Relaxed structures from a DFT study of the aqueous cleavage of the Si-H bond of Si(SiH3)3-H (a cluster model of silicon) by NH3; 3 further explicit waters

They can include metastable forms and fragments. Learned potentials proposed many of the starting structures.

The reactants' complex (19 H, 1 N, 3 O and 4 Si atoms, singlet), relaxed in B3LYP-D4 in a continuum of water:
27
pbc="F F F"
Si -0.133 -0.113 3.192
Si -0.257 0.617 0.966
Si -2.3 -0.08 0.047
Si -0.098 2.955 0.877
H 0.877 0.019 0.214
N 0.607 -2.987 -0.028
O 0.484 0.865 -2.738
O 2.748 1.753 -1.426
O -0.035 -1.788 -2.402
H -1.244 0.475 3.986
H -0.241 -1.595 3.263
H 1.155 0.292 3.816
H -2.427 -1.56 0.084
H -3.409 0.5 0.852
H -2.456 0.379 -1.357
H 1.209 3.419 1.412
H -1.18 3.559 1.701
H -0.243 3.449 -0.517
H 0.182 -2.228 -1.518
H 1.414 -2.534 0.407
H -0.155 -2.943 0.653
H 0.847 -3.975 -0.136
H 0.597 0.966 -3.695
H 0.29 -0.099 -2.604
H 2.793 1.253 -0.598
H 1.94 1.408 -1.877
H -0.963 -2.006 -2.574

The products' complex (19 H, 1 N, 3 O and 4 Si atoms, singlet), relaxed in B3LYP-D4 in a continuum of water:
27
pbc="F F F"
Si -1.72 -1.828 -1.826
Si -0.088 -0.43 -0.864
Si 1.921 -0.627 -2.064
Si -0.822 1.794 -1.042
H 0.928 -3.807 -0.077
N 0.242 -0.781 0.826
O -2.005 0.525 2.521
O 2.008 1.112 1.847
O -0.138 2.563 2.746
H -1.953 -1.467 -3.251
H -1.299 -3.255 -1.771
H -3.013 -1.704 -1.098
H 1.683 -0.298 -3.495
H 2.944 0.31 -1.526
H 2.468 -2.008 -1.986
H 0.204 2.749 -0.545
H -1.088 2.093 -2.474
H -2.079 2.015 -0.278
H -1.384 1.29 2.585
H -0.536 -0.573 1.465
H 1.442 0.388 1.45
H -2.616 0.765 1.808
H 1.476 -4.023 0.406
H 2.473 1.505 1.093
H 0.58 -1.725 1.018
H 0.68 2.124 2.402
H -0.311 3.29 2.129

An intermediate (19 H, 1 N, 3 O and 4 Si atoms, singlet), relaxed in B3LYP-D4 in a continuum of water:
27
pbc="F F F"
Si -0.768 2.822 -0.479
Si 0.574 0.897 -0.59
Si -0.435 -0.824 -1.829
Si 2.712 1.39 -1.425
H -1.353 -0.467 2.05
N 0.785 0.279 1.125
O 1.839 -2.389 0.995
O -3.623 -0.076 1.048
O -0.806 -2.849 1.535
H -2.161 2.482 -0.093
H -0.201 3.771 0.513
H -0.771 3.453 -1.823
H 0.44 -2.024 -1.852
H -0.605 -0.317 -3.215
H -1.76 -1.186 -1.271
H 3.35 2.455 -0.61
H 3.563 0.172 -1.391
H 2.577 1.857 -2.829
H 1.221 0.959 1.76
H -0.195 -0.019 1.576
H 1.356 -0.595 1.147
H 2.035 -2.604 0.07
H 0.897 -2.666 1.127
H -3.515 0.718 0.502
H -2.713 -0.226 1.438
H -1.354 -3.112 0.779
H -1.088 -1.903 1.74
